Relaxed crystal structures

NbWO5 (C2/c), relaxed in r2SCAN+U:
{"group": "C2/c", "cell": {"a": 8.444, "b": 6.241, "c": 7.198, "beta": 115.28}, "sites": [["Nb", "4e", 0, 0.4767, 0.25], ["W", "4a", 0, 0, 0], ["O", "4e", 0, 0.142, 0.25], ["O", "8f", 0.0183, 0.3141, 0.9511], ["O", "8f", 0.2438, 0.032, 0.633]]}

NbWO4 (I41md), relaxed in r2SCAN+U:
{"group": "I4_1md", "cell": {"a": 6.779, "c": 6.27}, "sites": [["W", "4a", 0, 0, 0], ["Nb", "4a", 0, 0, 0.5092], ["O", "8b", 0, 0.3049, 0.9839], ["O", "8b", 0, 0.303, 0.5126]]}

NbWO5 (P2/m), relaxed in r2SCAN+U:
{"group": "P2/m", "cell": {"a": 6.758, "b": 7.655, "c": 7.707, "beta": 106.76}, "sites": [["Nb", "2m", 0.2063, 0, 0.1778], ["Nb", "2m", 0.2088, 0, 0.6773], ["W", "2n", 0.194, 0.5, 0.6765], ["W", "2n", 0.2177, 0.5, 0.1769], ["O", "2m", 0.1322, 0, 0.4085], ["O", "2m", 0.1337, 0, 0.9087], ["O", "2m", 0.4979, 0, 0.2507], ["O", "2n", 0.1266, 0.5, 0.3981], ["O", "2n", 0.1351, 0.5, 0.9174], ["O", "2n", 0.4934, 0.5, 0.2501], ["O", "4o", 0.1997, 0.2552, 0.1764], ["O", "4o", 0.2015, 0.2552, 0.6756]]}

NbW3O8 (Imm2), relaxed in r2SCAN+U:
{"group": "Imm2", "cell": {"a": 6.743, "b": 6.758, "c": 6.238}, "sites": [["Nb", "2a", 0, 0, 0], ["W", "2a", 0, 0, 0.4939], ["W", "2b", 0, 0.5, 0.2398], ["W", "2b", 0, 0.5, 0.742], ["O", "4c", 0.2937, 0, 0.4858], ["O", "4c", 0.2948, 0, 0.9957], ["O", "4d", 0, 0.1927, 0.232], ["O", "4d", 0, 0.2001, 0.7495]]}

NbWO4 (P2/c), relaxed in r2SCAN+U:
{"group": "P2/c", "cell": {"a": 4.753, "b": 5.809, "c": 5.15, "beta": 89.53}, "sites": [["W", "2f", 0.5, 0.6473, 0.25], ["Nb", "2e", 0, 0.1627, 0.25], ["O", "4g", 0.2198, 0.1119, 0.926], ["O", "4g", 0.257, 0.3735, 0.4061]]}

WO2 (Pbcn), relaxed in r2SCAN+U:
{"group": "Pbcn", "cell": {"a": 4.639, "b": 5.619, "c": 10.754}, "sites": [["W", "4a", 0, 0, 0], ["W", "4c", 0, 0.3179, 0.25], ["O", "8d", 0.2835, 0.5373, 0.3305], ["O", "8d", 0.7918, 0.2888, 0.4214]]}

NbW3O8 (Pmmm), relaxed in r2SCAN+U:
{"group": "Pmmm", "cell": {"a": 6.659, "b": 6.62, "c": 3.205}, "sites": [["Nb", "1a", 0, 0, 0], ["W", "1f", 0.5, 0.5, 0], ["W", "1d", 0.5, 0, 0.5], ["W", "1g", 0, 0.5, 0.5], ["O", "2m", 0, 0.3012, 0], ["O", "2o", 0.5, 0.1982, 0], ["O", "2j", 0.1912, 0, 0.5], ["O", "2l", 0.302, 0.5, 0.5]]}

NbW3O8 (Pmmm), relaxed in PBEsol:
{"group": "Pmmm", "cell": {"a": 2.713, "b": 6.996, "c": 7.023}, "sites": [["Nb", "1a", 0, 0, 0], ["W", "1d", 0.5, 0, 0.5], ["W", "1f", 0.5, 0.5, 0], ["W", "1g", 0, 0.5, 0.5], ["O", "2o", 0.5, 0.2216, 0], ["O", "2p", 0.5, 0.2812, 0.5], ["O", "2q", 0, 0, 0.2862], ["O", "2r", 0, 0.5, 0.2177]]}
